Relaxed point defects in CdC4N2H4Cl2 (C2/m)

Each is one defect in a periodic cell, named by the atoms that it adds and removes. Nearby atoms may have rearranged, and its site needn't be the most stable one. Unless it was free, the lattice is the bulk crystal's, which may come from another functional.

Ag in place of one Cd atom (AgC24Cd5Cl12H24N12, charge -1), loosely relaxed in r2SCAN+rVV10:
78
Lattice="5.3492 3.7619 7.3877 -6.3723 3.7619 7.4755 -0.5115 -7.5237 7.4316" pbc="T T T"
Cd -0.244 -0.002 3.603
N -0.253 -2.385 3.706
Cl -2.21 -0.008 5.463
Cl 1.442 -0.022 5.704
H 1.457 -2.531 6.792
H -4.406 1.293 6.8
H 1.472 2.5 6.82
C 0.573 -4.485 7.067
C 0.578 -3.097 7.083
C 0.587 3.062 7.1
N -0.515 -5.178 7.416
Cd -0.515 -0.024 7.422
N -0.51 2.375 7.438
N -0.511 -2.41 7.451
Ag -6.352 3.765 7.507
C -1.6 -4.49 7.787
C -1.603 -3.101 7.802
C -1.604 3.07 7.768
H 3.382 1.291 7.997
H -2.493 2.516 8.05
H -2.481 -2.541 8.103
Cl -2.482 -0.016 9.169
Cl 3.247 3.751 9.235
Cl 1.206 0.006 9.402
Cl -4.517 3.743 9.575
H 1.228 -5.022 10.474
H 1.232 -2.507 10.487
H -4.66 1.251 10.529
H 1.184 2.516 10.506
H 1.181 5.019 10.519
H -4.664 -1.275 10.551
C 0.35 -4.457 10.77
C 0.35 -3.068 10.776
C -5.539 -0.704 10.841
C -5.536 0.685 10.832
C 0.302 3.071 10.807
C 0.301 4.457 10.813
N -0.741 -5.146 11.119
N -0.74 -2.383 11.133
Cd -0.764 -0.005 11.15
N -0.786 2.374 11.162
N -0.79 5.144 11.174
C -1.832 -4.459 11.48
C -1.833 -3.073 11.487
C 3.999 -0.691 11.465
C 4.002 0.697 11.453
C -1.875 3.063 11.519
C -1.878 4.452 11.526
H 3.127 1.269 11.743
H -2.714 -5.019 11.772
H -2.714 -2.518 11.788
H 3.125 -1.258 11.77
H -2.755 2.5 11.81
H -2.756 5.016 11.824
Cl 2.992 -3.751 12.737
Cl -2.743 -0.008 12.882
Cl -4.767 -3.754 13.067
Cl 0.961 0.016 13.131
H 0.967 -2.52 14.241
H -4.927 -1.29 14.234
H 0.957 2.538 14.215
C 0.078 -3.074 14.524
C 0.073 3.099 14.5
C 0.068 4.486 14.487
N -1.025 5.176 14.827
N -1.016 -2.38 14.856
Cd -1.012 0.02 14.894
N -1.017 2.405 14.852
C -2.114 -3.065 15.193
C -2.11 3.096 15.197
C -2.111 4.484 15.184
H -2.999 -2.502 15.472
H 2.875 -1.297 15.473
H -2.989 2.531 15.49
Cl -2.974 0.018 16.598
Cl 0.683 0.004 16.846
N -1.284 2.379 18.591
Cd -1.301 0 18.698

Ag in place of one Cd atom (AgC24Cd5Cl12H24N12, charge +1, atomic moments summing to 1.8 μB), loosely relaxed in r2SCAN+rVV10:
78
Lattice="5.3492 3.7619 7.3877 -6.3723 3.7619 7.4755 -0.5115 -7.5237 7.4316" pbc="T T T"
N -0.257 -2.382 3.705
Cd -0.257 -0.014 3.77
Cl -2.252 -0.01 5.455
Cl 1.483 -0.038 5.695
H 1.48 -2.607 6.799
H 1.462 2.505 6.776
H -4.378 1.339 6.886
C 0.595 -4.552 7.096
C 0.588 -3.158 7.086
C 0.583 3.067 7.073
N -0.508 -5.228 7.424
N -0.507 -2.469 7.413
Cd -0.506 -0.036 7.446
N -0.509 2.376 7.42
Ag 5.349 3.761 7.385
C -1.611 -4.548 7.747
C -1.603 -3.154 7.746
C -1.6 3.063 7.778
H -2.493 -2.598 8.029
H 3.357 1.344 7.991
H -2.478 2.495 8.069
Cl 3.47 3.767 9.04
Cl -2.477 -0.048 9.154
Cl 1.201 -0.013 9.39
Cl -4.716 3.759 9.357
H 1.21 -5.027 10.514
H 1.21 -2.513 10.518
H 1.204 2.502 10.501
H 1.209 5.027 10.507
H -4.635 -1.253 10.588
H -4.638 1.252 10.582
C 0.329 -4.466 10.809
C 0.33 -3.077 10.814
C 0.324 3.07 10.788
C 0.327 4.461 10.792
C -5.525 -0.695 10.865
C -5.527 0.694 10.857
Cd -0.766 -0.005 11.138
N -0.769 2.38 11.128
N -0.764 5.154 11.139
N -0.766 -5.156 11.154
N -0.762 -2.386 11.164
C 3.999 -0.698 11.435
C 3.994 0.691 11.427
C -1.858 -4.464 11.5
C -1.856 -3.074 11.506
C -1.86 3.072 11.478
C -1.857 4.462 11.483
H 3.109 -1.257 11.709
H 3.105 1.249 11.703
H -2.739 -5.03 11.787
H -2.735 -2.506 11.793
H -2.739 2.509 11.774
H -2.738 5.023 11.777
Cl 3.186 -3.763 12.936
Cl -2.736 0.009 12.901
Cl 0.957 0.044 13.14
Cl -4.996 -3.77 13.254
H 0.947 -2.499 14.224
H -4.886 -1.347 14.302
H 0.961 2.595 14.264
C 0.069 -3.066 14.515
C 0.072 3.151 14.546
C 0.081 4.545 14.546
N -1.021 -2.378 14.873
Cd -1.029 0.033 14.863
N -1.024 2.464 14.879
N -1.022 5.225 14.869
C -2.112 -3.071 15.22
C -2.118 3.155 15.207
C -2.125 4.549 15.197
H 2.847 -1.342 15.406
H -2.992 -2.509 15.517
H -3.01 2.604 15.493
Cl -3.006 0.035 16.599
Cl 0.716 0.007 16.837
Cd -1.277 0.014 18.511
N -1.273 2.377 18.587

Ag in place of one Cd atom (AgC24Cd5Cl12H24N12, charge +3), relaxed in r2SCAN+rVV10:
78
Lattice="5.3492 3.7619 7.3877 -6.3723 3.7619 7.4755 -0.5115 -7.5237 7.4316" pbc="T T T"
N -0.263 -2.38 3.702
Cd -0.265 -0.016 3.817
Cl -2.24 -0.006 5.489
Cl 1.485 -0.003 5.659
H 1.504 -2.516 6.79
H 1.479 2.51 6.796
H -4.377 1.233 6.891
C 0.607 -4.465 7.081
C 0.605 -3.061 7.071
C 0.591 3.068 7.079
N -0.499 -5.116 7.412
N -0.49 -2.391 7.404
Cd -0.491 0.016 7.425
N -0.502 2.383 7.416
C -1.604 -4.455 7.734
C -1.592 -3.051 7.737
C -1.604 3.051 7.76
H -2.482 -2.492 8.015
H 3.332 1.247 7.976
H -2.483 2.478 8.039
Cl 3.557 3.769 8.958
Cl -2.456 -0.023 9.178
Cl -4.795 3.754 9.232
Cl 1.202 -0.008 9.372
H 1.205 -5.039 10.513
H 1.209 -2.524 10.512
H 1.215 2.504 10.522
H 1.224 5.031 10.519
H -4.636 -1.247 10.559
H -4.644 1.255 10.566
C 0.32 -4.479 10.802
C 0.327 -3.086 10.804
C -5.526 -0.694 10.843
C -5.534 0.698 10.842
C 0.332 3.074 10.795
C 0.337 4.468 10.797
N -0.777 -5.167 11.141
N -0.767 -2.397 11.149
Cd -0.768 -0.001 11.138
N -0.766 2.389 11.128
N -0.756 5.161 11.135
C 4.002 -0.704 11.433
C 3.994 0.688 11.432
C -1.87 -4.474 11.481
C -1.865 -3.08 11.483
C -1.859 3.08 11.473
C -1.854 4.473 11.474
H 3.113 -1.261 11.709
H 3.104 1.241 11.716
H -2.756 -5.037 11.759
H -2.748 -2.509 11.758
H -2.742 2.518 11.765
H -2.74 5.032 11.762
Cl -2.734 0.002 12.906
Cl 3.264 -3.763 13.04
Cl 0.927 0.016 13.097
Cl -5.09 -3.777 13.318
H 0.949 -2.486 14.239
H -4.865 -1.254 14.299
H 0.949 2.484 14.259
C 0.07 -3.06 14.518
C 0.06 3.044 14.537
C 0.072 4.447 14.539
Cd -1.051 -0.023 14.841
N -1.032 -2.392 14.862
N -1.044 2.385 14.871
N -1.033 5.107 14.864
C -2.125 -3.076 15.199
C -2.14 3.054 15.204
C -2.14 4.458 15.194
H 2.845 -1.241 15.381
H -3.013 -2.518 15.481
H -3.039 2.51 15.485
Cl -3.026 -0.004 16.616
Cl 0.717 0 16.79
Cd -1.267 0.008 18.468
N -1.27 2.373 18.573
Ag -1.532 -0.001 22.285

Ag in place of one Cd atom (AgC24Cd5Cl12H24N12, atomic moments summing to 0.9 μB), relaxed in r2SCAN+rVV10:
78
Lattice="5.3492 3.7619 7.3877 -6.3723 3.7619 7.4755 -0.5115 -7.5237 7.4316" pbc="T T T"
N -0.264 -2.382 3.701
Cd -0.326 -0.001 3.688
Cl -2.249 -0.02 5.502
Cl 1.428 -0.061 5.655
H 1.471 -2.662 6.777
H -4.406 1.408 6.823
H 1.471 2.507 6.808
C 0.591 -4.609 7.073
C 0.587 -3.217 7.076
C 0.585 3.066 7.091
N -0.504 -5.29 7.431
N -0.5 -2.524 7.434
Cd -0.501 -0.062 7.433
N -0.507 2.373 7.432
C -1.596 -4.606 7.789
C -1.589 -3.214 7.789
C -1.602 3.063 7.773
H 3.376 1.412 8.035
H -2.473 -2.659 8.087
H -2.487 2.501 8.055
Cl -2.479 -0.07 9.166
Cl 3.236 3.765 9.244
Cl 1.2 -0.017 9.388
Cl -4.718 3.757 9.374
H 1.237 -5.026 10.505
H 1.244 -2.513 10.512
H -4.66 1.262 10.542
H 1.177 2.508 10.5
H 1.187 5.01 10.517
H -4.644 -1.253 10.563
C 0.358 -4.462 10.801
C 0.364 -3.074 10.807
C -5.528 -0.692 10.85
C -5.537 0.696 10.837
C 0.294 3.065 10.795
C 0.299 4.455 10.804
N -0.739 -5.149 11.141
Cd -0.758 -0.003 11.147
N -0.8 2.378 11.137
N -0.729 -2.383 11.156
N -0.791 5.146 11.152
C 3.996 0.688 11.442
C -1.83 -4.459 11.489
C -1.824 -3.069 11.498
C 4.006 -0.7 11.455
C -1.891 3.07 11.487
C -1.888 4.458 11.494
H 3.129 -1.265 11.75
H 3.112 1.249 11.728
H -2.718 -5.013 11.774
H -2.707 -2.511 11.792
H -2.771 2.508 11.783
H -2.766 5.021 11.791
Cl 3.186 -3.76 12.921
Cl -2.738 0.012 12.898
Cl -4.765 -3.769 13.049
Cl 0.947 0.065 13.125
H 0.956 -2.505 14.24
H -4.91 -1.416 14.243
H 0.947 2.655 14.217
C 0.071 -3.067 14.522
C 0.06 3.211 14.509
C 0.067 4.603 14.509
N -1.023 -2.374 14.862
Cd -1.015 0.058 14.872
N -1.03 2.519 14.859
N -1.026 5.288 14.861
C -2.114 -3.07 15.203
C -2.119 3.213 15.209
C -2.122 4.605 15.211
H -3 -2.511 15.485
H 2.879 -1.41 15.48
H -3.005 2.659 15.502
Cl -2.964 0.057 16.632
Cl 0.714 0.017 16.786
Cd -1.2 -0.001 18.605
N -1.268 2.378 18.591
Ag -1.535 0.001 22.291

Ag in place of one Cd atom (AgC24Cd5Cl12H24N12, charge +2, atomic moments summing to 0.9 μB), loosely relaxed in r2SCAN+rVV10:
78
Lattice="5.3492 3.7619 7.3877 -6.3723 3.7619 7.4755 -0.5115 -7.5237 7.4316" pbc="T T T"
N -0.268 -2.384 3.699
Cd -0.306 -0.025 3.81
Cl -2.273 -0.012 5.455
Cl 1.473 -0.007 5.653
H 1.49 -2.531 6.792
H 1.464 2.502 6.782
H -4.376 1.257 6.888
C 0.603 -4.48 7.082
C 0.596 -3.082 7.072
C 0.584 3.066 7.073
N -0.504 -5.139 7.412
N -0.503 -2.402 7.398
Cd -0.517 0.009 7.435
N -0.512 2.375 7.405
C -1.611 -4.474 7.733
C -1.604 -3.076 7.727
C -1.606 3.059 7.755
H -2.495 -2.519 8.003
H 3.342 1.264 7.982
H -2.485 2.487 8.035
Cl 3.516 3.765 8.971
Cl -2.467 -0.02 9.152
Cl -4.809 3.757 9.233
Cl 1.202 -0.013 9.379
H 1.194 -5.043 10.501
H 1.2 -2.528 10.502
H 1.216 2.502 10.503
H 1.228 5.026 10.508
H -4.631 -1.239 10.561
H -4.649 1.261 10.559
C 0.313 -4.48 10.795
C 0.32 -3.09 10.8
C -5.522 -0.689 10.848
C -5.535 0.701 10.839
C 0.335 3.072 10.784
C 0.342 4.465 10.79
N -0.786 -5.166 11.14
N -0.771 -2.394 11.149
Cd -0.768 -0.005 11.144
N -0.762 2.393 11.127
N -0.747 5.16 11.135
C 4.003 -0.709 11.437
C 3.989 0.681 11.429
C -1.874 -4.471 11.487
C -1.866 -3.079 11.492
C -1.855 3.084 11.477
C -1.846 4.475 11.481
H 3.117 -1.269 11.717
H 3.099 1.232 11.716
H -2.759 -5.033 11.77
H -2.747 -2.509 11.773
H -2.736 2.523 11.775
H -2.727 5.037 11.775
Cl -2.73 0.006 12.901
Cl 3.281 -3.767 13.046
Cl 0.937 0.013 13.117
Cl -5.051 -3.773 13.29
H 0.952 -2.494 14.24
H -4.874 -1.271 14.293
H 0.961 2.511 14.273
C 0.073 -3.066 14.521
C 0.07 3.07 14.548
C 0.078 4.468 14.542
Ag 4.833 -3.761 14.811
Cd -1.026 -0.018 14.826
N -1.022 -2.384 14.872
N -1.03 2.395 14.878
N -1.029 5.133 14.863
C -2.119 -3.074 15.203
C -2.128 3.075 15.203
C -2.135 4.472 15.193
H 2.843 -1.263 15.387
H -2.999 -2.509 15.494
H -3.023 2.524 15.484
Cl -3.011 0.001 16.624
Cl 0.738 0.005 16.833
Cd -1.219 0.018 18.474
N -1.264 2.375 18.576

One Cd vacancy (C32Cd7Cl16H32N16), relaxed in r2SCAN+rVV10:
103
Lattice="0.5115 -7.5237 -7.4316 0.5115 7.5237 -7.4316 12.7446 0 -14.9509" pbc="T T T"
N 13.509 -2.422 -26.101
Cl 11.617 -0.016 -24.368
H 9.335 -1.275 -23.032
H 9.334 1.233 -23.034
C 8.459 -0.716 -22.726
C 8.459 0.672 -22.727
Cd 13.246 0.231 -22.414
C 12.353 -4.823 -22.198
C 12.393 4.895 -22.245
C 12.278 -3.437 -22.091
C 12.302 3.509 -22.124
H 11.558 5.544 -22.011
H 11.553 -5.509 -21.941
H 11.35 -2.984 -21.759
H 11.378 3.041 -21.802
Cl 11.191 0.043 -20.905
Cl 9.136 -3.791 -20.358
Cl 9.135 3.755 -20.351
H 9.018 -1.271 -19.481
H 9.02 1.238 -19.467
C 8.159 -0.714 -19.129
C 8.16 0.678 -19.121
Cd 12.612 -0.026 -18.796
N 7.105 -1.404 -18.704
N 7.106 1.364 -18.688
Cd 7.17 -3.795 -18.626
N 12.951 -2.37 -18.626
N 12.949 2.335 -18.605
Cd 7.172 3.755 -18.629
C 11.913 -4.479 -18.304
C 11.879 -3.091 -18.28
C 6.037 -0.713 -18.285
C 6.038 0.669 -18.278
C 11.87 3.053 -18.276
C 11.896 4.441 -18.312
H 11.045 -5.066 -18.031
H 10.989 -2.552 -17.976
H 10.98 2.512 -17.976
H 11.026 5.026 -18.039
H 5.184 -1.287 -17.945
H 5.183 1.24 -17.936
Cl 10.653 -0.039 -17.275
Cl 8.857 -3.76 -16.626
Cl 8.861 3.713 -16.617
H 8.832 -1.276 -15.53
H 8.826 1.229 -15.539
C 7.958 -0.719 -15.216
C 7.955 0.671 -15.219
N 6.866 -6.164 -14.923
Cd 6.903 -3.784 -14.889
N 6.875 1.358 -14.851
Cd 6.9 3.739 -14.887
N 6.866 6.12 -14.922
N 6.878 -1.406 -14.847
C 5.798 -0.718 -14.461
C 5.797 0.668 -14.461
H 4.933 -1.278 -14.122
H 4.933 1.226 -14.119
Cl 4.925 -3.8 -13.163
Cl 4.911 3.751 -13.178
Cl 10.627 0.063 -13.062
Cl 2.997 -0.037 -12.496
H 2.681 -5.104 -11.752
H 2.728 -2.59 -11.789
H 8.595 -1.261 -11.823
H 8.591 1.226 -11.825
H 2.756 2.563 -11.752
H 2.684 5.077 -11.77
C 1.816 -4.524 -11.458
C 1.841 -3.136 -11.486
C 7.723 -0.71 -11.494
C 7.719 0.675 -11.497
C 1.861 3.106 -11.469
C 1.824 4.494 -11.467
Cd 0.795 -0.02 -11.277
N 6.644 -1.402 -11.108
N 6.637 1.363 -11.116
N 0.788 2.388 -11.131
C 5.57 -0.716 -10.719
C 5.566 0.674 -10.723
H 4.697 -1.272 -10.403
H 4.691 1.228 -10.41
Cl 4.683 -3.819 -9.458
Cl 4.699 3.776 -9.469
Cl 2.452 0.002 -9.013
H 2.744 -5.068 -8.257
H 2.754 5.148 -8.255
H 2.529 -2.574 -8.087
H 2.57 2.667 -8.09
C 1.828 -4.59 -7.941
C 1.824 4.687 -7.947
Cl 0.889 -7.125 -7.776
C 1.692 -3.214 -7.831
C 1.728 3.302 -7.843
N 0.771 -5.359 -7.654
N 0.785 5.476 -7.686
N 0.594 2.711 -7.457
N 0.558 -2.634 -7.435
C 5.269 -0.715 -7.128
C 5.269 0.672 -7.128
H 4.395 -1.277 -6.821
H 4.395 1.234 -6.821
Cl 2.031 -0.002 -5.3

B in place of one C atom (BC23Cd6Cl12H24N12, charge -1), loosely relaxed in r2SCAN+rVV10:
78
Lattice="5.3492 3.7619 7.3877 -6.3723 3.7619 7.4755 -0.5115 -7.5237 7.4316" pbc="T T T"
N -0.265 -2.342 3.733
Cd -0.243 0.092 3.708
Cl -2.28 -0.058 5.462
Cl 1.483 -0.1 5.717
H 1.419 2.488 6.652
H 1.446 -2.513 6.831
H -4.42 1.279 6.815
C 0.554 3.056 6.972
C 0.576 -4.463 7.148
C 0.575 -3.076 7.145
Cd -0.521 -0.001 7.429
N -0.529 2.375 7.362
N -0.51 -5.15 7.522
N -0.511 -2.385 7.512
C -1.608 3.07 7.745
C -1.592 -4.462 7.904
C -1.592 -3.074 7.897
H 3.35 1.241 7.977
H -2.482 2.513 8.063
H -2.465 -2.51 8.208
Cl 3.324 3.694 9.107
Cl -2.516 0.045 9.155
Cl 1.209 0.103 9.39
Cl -4.647 3.578 9.408
H 1.185 2.494 10.538
H 1.184 5.006 10.539
H 1.457 -5.14 10.608
H 1.239 -2.349 10.592
H -4.665 -1.231 10.595
H -4.659 1.28 10.594
C 0.408 -3.004 10.848
C 0.299 3.055 10.815
C 0.296 4.443 10.81
B 0.472 -4.519 10.861
C -5.549 -0.666 10.871
C -5.545 0.723 10.877
Cd -0.776 -0.072 11.13
N -0.795 2.359 11.146
N -0.803 5.136 11.128
N -0.739 -5.194 11.178
N -0.719 -2.365 11.152
C 3.979 -0.655 11.446
C -1.823 -4.464 11.477
C -1.825 -3.083 11.474
C 3.984 0.735 11.451
C -1.893 3.052 11.465
C -1.901 4.442 11.451
H -2.745 -4.982 11.742
H -2.718 -2.528 11.736
H 3.089 -1.213 11.721
H 3.103 1.3 11.735
H -2.776 2.489 11.747
H -2.797 5.004 11.7
Cl 3.144 -3.727 12.879
Cl -2.772 0.043 12.887
Cl 0.974 0.057 13.133
Cl -4.936 -3.742 13.155
H 0.922 -2.521 14.079
H 0.957 2.526 14.209
H -4.924 -1.264 14.311
C 0.05 -3.079 14.404
C 0.069 3.08 14.493
C 0.053 4.468 14.487
Cd 4.819 -3.752 14.836
N -1.024 -2.385 14.796
Cd -1.008 -0.013 14.828
N -1.018 2.38 14.837
N -1.049 5.146 14.824
C -2.111 -3.067 15.182
C -2.117 3.06 15.178
C -2.134 4.447 15.169
H -2.976 -2.499 15.505
H -2.991 2.487 15.468
H 2.888 -1.264 15.609
Cl -2.951 0.043 16.542
Cl 0.681 -0.001 16.832
Cd -1.31 0.011 18.562
N -1.301 2.412 18.587

B in place of one C atom (BC23Cd6Cl12H24N12, charge +1), loosely relaxed in r2SCAN+rVV10:
78
Lattice="5.3492 3.7619 7.3877 -6.3723 3.7619 7.4755 -0.5115 -7.5237 7.4316" pbc="T T T"
N -0.282 -2.417 3.703
Cd -0.306 -0.105 3.715
Cl -2.255 0.022 5.441
Cl 1.402 0.077 5.626
H 1.458 -2.494 6.75
H -4.405 1.256 6.815
H 1.454 2.496 6.859
C 0.583 -4.449 7.044
C 0.575 -3.059 7.032
C 0.57 3.056 7.146
N -0.509 -5.144 7.386
N -0.526 -2.374 7.361
Cd -0.527 -0.007 7.42
N -0.525 2.365 7.485
C -1.611 -4.457 7.71
C -1.621 -3.068 7.696
C -1.621 3.055 7.824
H -2.508 -2.51 7.976
H 3.373 1.263 8.015
H -2.505 2.492 8.107
Cl 3.38 3.82 9.137
Cl -2.463 -0.095 9.219
Cl 1.177 -0.07 9.417
Cl -4.694 3.768 9.442
H 1.491 -5.027 10.486
H 1.227 -2.44 10.53
H -4.664 -1.279 10.542
H 1.203 2.566 10.505
H 1.199 5.083 10.503
C 0.28 -2.993 10.61
H -4.673 1.24 10.55
B 0.393 -4.603 10.652
C -5.545 -0.717 10.835
C -5.551 0.67 10.835
C 0.321 3.129 10.791
C 0.319 4.517 10.792
N -0.782 -2.472 11.093
Cd -0.797 0.145 11.128
N -0.777 2.448 11.134
N -0.778 5.2 11.134
N -0.778 -5.102 11.183
C 3.984 -0.728 11.445
C 3.973 0.659 11.438
C -1.875 3.129 11.479
C -1.875 4.517 11.478
C -1.838 -3.057 11.604
C -1.805 -4.494 11.674
H 3.111 -1.298 11.744
H 3.088 1.219 11.723
H -2.778 -2.529 11.756
H -2.755 2.563 11.766
H -2.756 5.083 11.764
H -2.741 -5 11.93
Cl 3.087 -3.743 12.834
Cl -2.743 -0.028 12.861
Cl -4.88 -3.767 13.145
Cl 0.898 -0.094 13.065
H -4.902 -1.247 14.243
H 0.938 2.503 14.195
H 0.937 -2.518 14.28
C 0.058 3.066 14.489
C 0.063 4.456 14.495
C 0.055 -3.079 14.572
N -1.036 2.378 14.835
N -1.027 5.149 14.847
N -1.042 -2.388 14.904
Cd -1.034 -0.004 14.876
C -2.126 3.071 15.187
C -2.121 4.461 15.194
C -2.134 -3.078 15.251
H 2.858 -1.26 15.388
H -3.019 -2.515 15.532
H -3.007 2.51 15.479
Cl -3.008 0.048 16.581
Cl 0.72 0.016 16.819
Cd -1.281 0.017 18.567
N -1.288 2.359 18.574
Cd -1.538 0.001 22.244

B in place of one C atom (BC23Cd6Cl12H24N12, atomic moments summing to 0.7 μB), loosely relaxed in r2SCAN+rVV10:
78
Lattice="5.3492 3.7619 7.3877 -6.3723 3.7619 7.4755 -0.5115 -7.5237 7.4316" pbc="T T T"
N -0.268 -2.378 3.722
Cd -0.266 -0.011 3.713
Cl -2.25 -0.02 5.455
Cl 1.436 -0.004 5.677
H 1.434 2.496 6.745
H 1.454 -2.502 6.778
H -4.414 1.269 6.806
C 0.584 -4.455 7.092
C 0.58 -3.066 7.085
C 0.562 3.061 7.057
N -0.509 -2.378 7.444
Cd -0.517 -0.004 7.417
N -0.525 2.375 7.426
N -0.5 -5.148 7.459
C -1.588 -4.459 7.824
C -1.592 -3.071 7.815
C -1.61 3.067 7.795
H 3.36 1.252 7.993
H -2.467 -2.509 8.124
H -2.487 2.507 8.103
Cl 3.35 3.749 9.116
Cl -2.497 -0.015 9.174
Cl 1.196 0.041 9.406
Cl -4.675 3.65 9.417
H 1.202 2.525 10.531
H 1.197 5.04 10.531
H 1.246 -2.378 10.615
H -4.667 -1.261 10.573
H -4.662 1.254 10.576
H 1.474 -5.122 10.656
B 0.446 -4.55 10.796
C 0.362 -3.002 10.754
C 0.315 3.086 10.807
C 0.312 4.474 10.805
C -5.548 -0.695 10.858
C -5.545 0.693 10.86
N -0.745 -2.395 11.135
Cd -0.779 0.034 11.137
N -0.784 2.399 11.139
N -0.79 5.158 11.131
N -0.77 -5.17 11.194
C -1.825 -3.067 11.545
C 3.982 -0.691 11.452
C 3.986 0.697 11.451
C -1.887 3.081 11.466
C -1.89 4.47 11.46
C -1.818 -4.488 11.581
H -2.75 -2.526 11.714
H 3.099 -1.252 11.739
H 3.105 1.262 11.737
H -2.771 2.517 11.743
H -2.781 5.032 11.723
H -2.756 -4.992 11.811
Cl 3.112 -3.734 12.842
Cl -2.747 0.002 12.874
Cl 0.943 -0.007 13.106
Cl -4.917 -3.754 13.152
H 0.929 -2.515 14.169
H 0.948 2.516 14.196
H -4.911 -1.255 14.263
C 0.056 -3.074 14.486
C 0.065 3.075 14.487
C 0.057 4.463 14.483
Cd -1.018 0.002 14.849
N -1.026 2.382 14.836
N -1.04 5.148 14.829
N -1.031 -2.387 14.856
C -2.12 -3.068 15.229
C -2.122 3.066 15.183
C -2.129 4.455 15.178
H -2.993 -2.503 15.538
H 2.89 -1.263 15.526
H -2.999 2.499 15.476
Cl -2.975 0.043 16.567
Cl 0.713 0.005 16.838
Cd -1.307 0.007 18.569
N -1.296 2.383 18.584
Cd -1.539 -0.004 22.281

O in place of one N atom (C24Cd6Cl12H24N11O, charge -1), relaxed in r2SCAN+rVV10:
78
Lattice="5.3492 3.7619 7.3877 -6.3723 3.7619 7.4755 -0.5115 -7.5237 7.4316" pbc="T T T"
N -0.267 -2.351 3.832
Cd -0.255 0.01 3.761
Cl -2.278 0.096 5.431
Cl 1.514 0.049 5.679
H 1.465 2.45 6.803
H 1.51 -2.507 6.871
H -4.391 1.178 6.851
C 0.629 -4.379 7.122
C 0.599 -3.034 7.135
C 0.584 3.011 7.09
O -0.504 -5.151 7.423
N -0.506 -2.275 7.437
Cd -0.504 -0.063 7.441
N -0.51 2.315 7.43
C -1.64 -4.384 7.726
C -1.611 -3.038 7.726
C -1.604 3.01 7.773
H -2.523 -2.515 7.994
H 3.384 1.188 8.051
H -2.486 2.448 8.059
Cl 3.399 3.754 9.112
Cl -2.535 0.057 9.186
Cl 1.259 0.092 9.432
Cl -4.664 3.743 9.439
H 1.192 -2.516 10.317
H 1.2 -5.02 10.373
H 1.22 2.524 10.523
C 0.319 -3.072 10.643
H -4.673 -1.225 10.617
H 1.225 5.034 10.557
C 0.323 -4.457 10.673
H -4.669 1.271 10.65
C 0.339 3.084 10.817
C 0.341 4.471 10.837
C -5.551 -0.672 10.934
N -0.76 -2.369 11.013
C -5.548 0.713 10.952
N -0.753 -5.148 11.083
Cd -0.765 -0.006 11.098
N -0.757 2.389 11.147
N -0.752 5.162 11.186
C -1.845 -4.446 11.412
C -1.85 -3.061 11.378
C -1.851 3.078 11.5
C -1.847 4.465 11.518
C 4.005 -0.678 11.586
C 4.006 0.709 11.599
H -2.72 -5 11.736
H -2.728 -2.498 11.674
H -2.734 2.515 11.782
H -2.73 5.023 11.811
H 3.127 -1.235 11.891
H 3.131 1.264 11.919
Cl 3.129 -3.766 12.885
Cl -2.731 -0.029 12.876
Cl 0.911 -0.056 13.11
Cl -4.913 -3.768 13.211
H 0.953 -2.564 14.228
H 0.955 2.431 14.243
H -4.887 -1.22 14.337
C 0.072 -3.126 14.52
C 0.075 2.997 14.533
C 0.076 4.382 14.532
N -1.02 -2.433 14.87
Cd -1.02 -0.064 14.865
N -1.022 2.31 14.88
N -1.015 5.077 14.88
Cd -1.006 7.449 14.878
C -2.114 -3.127 15.214
C -2.114 3.002 15.231
C -2.109 4.388 15.232
H 2.853 -1.229 15.364
H -2.995 -2.567 15.508
H -2.996 2.441 15.521
Cl -2.966 -0.062 16.632
Cl 0.695 0.002 16.854
Cd -1.257 0.033 18.602
N -1.292 2.387 18.661

O in place of one N atom (C24Cd6Cl12H24N11O, atomic moments summing to 0.7 μB), loosely relaxed in r2SCAN+rVV10:
78
Lattice="5.3492 3.7619 7.3877 -6.3723 3.7619 7.4755 -0.5115 -7.5237 7.4316" pbc="T T T"
N -0.253 -2.349 3.727
Cd -0.262 0.027 3.738
Cl -2.25 0.048 5.433
Cl 1.483 0.039 5.667
H 1.474 -2.471 6.759
H -4.401 1.15 6.829
H 1.462 2.474 6.78
C 0.603 -4.364 7.063
C 0.585 -3.011 7.066
C 0.585 3.04 7.076
O -0.509 -5.089 7.432
N -0.51 -2.286 7.424
Cd -0.507 0.001 7.431
N -0.51 2.356 7.424
C -1.623 -4.363 7.797
C -1.606 -3.009 7.787
C -1.604 3.039 7.779
H 3.376 1.151 8.044
H -2.494 -2.467 8.09
H -2.481 2.471 8.07
Cl 3.396 3.776 9.09
Cl -2.505 0.043 9.179
Cl 1.22 0.048 9.419
Cl -4.677 3.81 9.418
H 1.199 -4.996 10.483
H 1.192 -2.482 10.471
H 1.207 2.518 10.517
H 1.221 5.036 10.533
H -4.647 -1.22 10.562
H -4.649 1.289 10.567
C 0.317 -4.434 10.773
C 0.314 -3.046 10.766
C 0.33 3.085 10.812
C 0.338 4.474 10.821
C -5.53 -0.661 10.855
C -5.53 0.727 10.857
N -0.774 -5.123 11.13
N -0.778 -2.358 11.116
Cd -0.774 0.016 11.133
N -0.764 2.398 11.158
N -0.752 5.163 11.173
C -1.868 -4.435 11.475
C -1.869 -3.047 11.467
C 4.01 -0.666 11.466
C 4.006 0.722 11.467
C -1.853 3.091 11.509
C -1.85 4.48 11.517
H -2.745 -4.999 11.772
H -2.749 -2.482 11.757
H 3.128 -1.228 11.756
H 3.123 1.282 11.759
H -2.736 2.53 11.8
H -2.729 5.044 11.808
Cl 3.154 -3.708 12.886
Cl -2.749 -0.008 12.889
Cl 0.943 -0.054 13.113
Cl -4.929 -3.744 13.211
H 0.95 -2.531 14.218
H 0.948 2.392 14.227
H -4.934 -1.226 14.256
C 0.072 -3.097 14.512
C 0.071 2.961 14.519
C 0.07 4.348 14.514
N -1.019 -2.41 14.869
Cd -1.022 -0.069 14.863
N -1.023 2.278 14.872
N -1.024 5.032 14.868
Cd -1.022 7.372 14.859
C -2.111 -3.098 15.218
C -2.118 2.961 15.222
C -2.117 4.349 15.225
H -2.988 -2.534 15.517
H 2.893 -1.224 15.471
H -2.994 2.394 15.515
Cl -2.989 -0.056 16.631
Cl 0.712 0.001 16.851
Cd -1.256 0.032 18.585
N -1.271 2.405 18.589
